Relaxed crystal structures

SrCoAs2O7 (P21/c), relaxed in r2SCAN+U:
{"group": "P2_1/c", "cell": {"a": 5.54, "b": 8.386, "c": 14.119, "beta": 112.02}, "sites": [["Sr", "4e", 0.0101, 0.1708, 0.22], ["Co", "4e", 0.276, 0.6424, 0.6073], ["As", "4e", 0.3388, 0.1961, 0.0144], ["As", "4e", 0.4183, 0.0241, 0.6636], ["O", "4e", 0.0977, 0.1746, 0.9003], ["O", "4e", 0.1757, 0.0472, 0.7041], ["O", "4e", 0.2724, 0.0996, 0.1068], ["O", "4e", 0.3068, 0.6182, 0.7646], ["O", "4e", 0.3175, 0.1001, 0.5388], ["O", "4e", 0.3544, 0.6558, 0.4746], ["O", "4e", 0.501, 0.6651, 0.1539]]}

CoO (P42/mmc), relaxed in r2SCAN+U:
{"group": "P4_2/mmc", "cell": {"a": 3.086, "c": 14.918}, "sites": [["Co", "2c", 0, 0.5, 0], ["Co", "4i", 0, 0.5, 0.3316], ["O", "4h", 0.5, 0.5, 0.0867], ["O", "2e", 0, 0, 0.25]]}

SrCoO(AsO4) (C2/c), relaxed in r2SCAN+U:
{"group": "C2/c", "cell": {"a": 6.851, "b": 9.219, "c": 6.886, "beta": 111.27}, "sites": [["Sr", "4e", 0, 0.1663, 0.25], ["Co", "4b", 0, 0.5, 0], ["As", "4e", 0, 0.8141, 0.25], ["O", "4e", 0, 0.4416, 0.25], ["O", "8f", 0.1746, 0.0764, 0.9271], ["O", "8f", 0.3894, 0.2107, 0.3856]]}
